Crystal record: MoAuSe4 (P2/m)

MoAuSe4 was built from CrAuSe4 (P2/m; itself a constructed crystal) by replacing Cr by Mo.

Method
r2SCAN: meta-GGA DFT, gave the structure
HSE06: hybrid DFT, relaxed for itself
PBEsol: plane-wave DFT, relaxed for itself

Computing times, on virtual CPUs of a shared AMD EPYC server
Method | k-points | One run
r2SCAN | 9×7×2 | 1.8 min on 1 CPU
PBEsol | 9×7×2 | 53 s on 1 CPU
r2SCAN+rVV10 | 9×7×2 | 65 s on 1 CPU
HSE03 | 9×7×2 | 87 s on 8 CPUs
HSE06 | 9×7×2 | 1.8 min on 8 CPUs
PBEsol+DMFT (w2dynamics) | 10×6×6 | not given
One run is the wall time to compute the 12-atom cell from scratch, at fixed geometry with those k-points, plus any analysis of its bands, orbitals and charges, which differs between methods. DMFT's k-points and times are for primitive cells, which can have fewer atoms, and one run covers its bands and all the iterations of its loop.

A machine-learned potential finds that this structure, once disturbed, distorts and gains at least 42 meV per atom. HSE06 tends to make a metal's bands too wide and its moments too large, so a GGA is often nearer to measurement. The density of states is a broadened average over interpolated bands, and can be 20% or more from the value at the Fermi level itself.

Properties
Property | r2SCAN | HSE06 | PBEsol
Formation energy (eV/atom) | −0.219 | −0.152 | −0.184
Volume per atom (Å³) | 23.39 | 23.27 | 22.11
Bulk modulus (GPa) | n/a | n/a | 37
Density of states within 0.4 eV of E_F (states/eV per atom) | 0.47 | 0.37 | 0.48
Shear modulus (GPa) | n/a | n/a | 25
Debye temperature from elasticity (K) | n/a | n/a | 212

It has no band gap in r2SCAN, and the states at the Fermi level are mainly Mo d and Se p. It has none in HSE03 or HSE06 either. Dynamical mean-field theory (PBEsol+DMFT in w2dynamics; U = 3.2 eV and J = 0.53 eV on Mo d; a static U of 3 eV on Se p) describes the paramagnet at 600 K. Such results depend on U and J, and some true Mott insulators stay metals. The paramagnet is a Fermi liquid. It has a mass enhancement of 1.3 and no large unscreened d moment.

Stability
At 0 K, r2SCAN finds no imaginary vibration at the zone centre, though the machine-learned potential SevenNet-0 finds it unstable, with imaginary vibration in a supercell of 48 atoms (down to 73i cm⁻¹).

Structure
{"space_group": "P2/m (No. 10)", "abc_angstrom": [5.341, 3.531, 7.444], "angles": [90, 91.39, 90], "sites": [["Mo", "1f", 0, 0.5, 0.5], ["Se", "2m", 0.3084, 0, 0.396], ["Se", "2n", 0.7959, 0.5, 0.1877], ["Au", "1a", 0, 0, 0]]}